Relaxed crystal structures

Cu2MnSn (Fm-3m), relaxed in PBEsol:
{"group": "Fm-3m", "cell": {"a": 6.123}, "sites": [["Cu", "8c", 0.25, 0.25, 0.25], ["Mn", "4a", 0, 0, 0], ["Sn", "4b", 0.5, 0.5, 0.5]]}
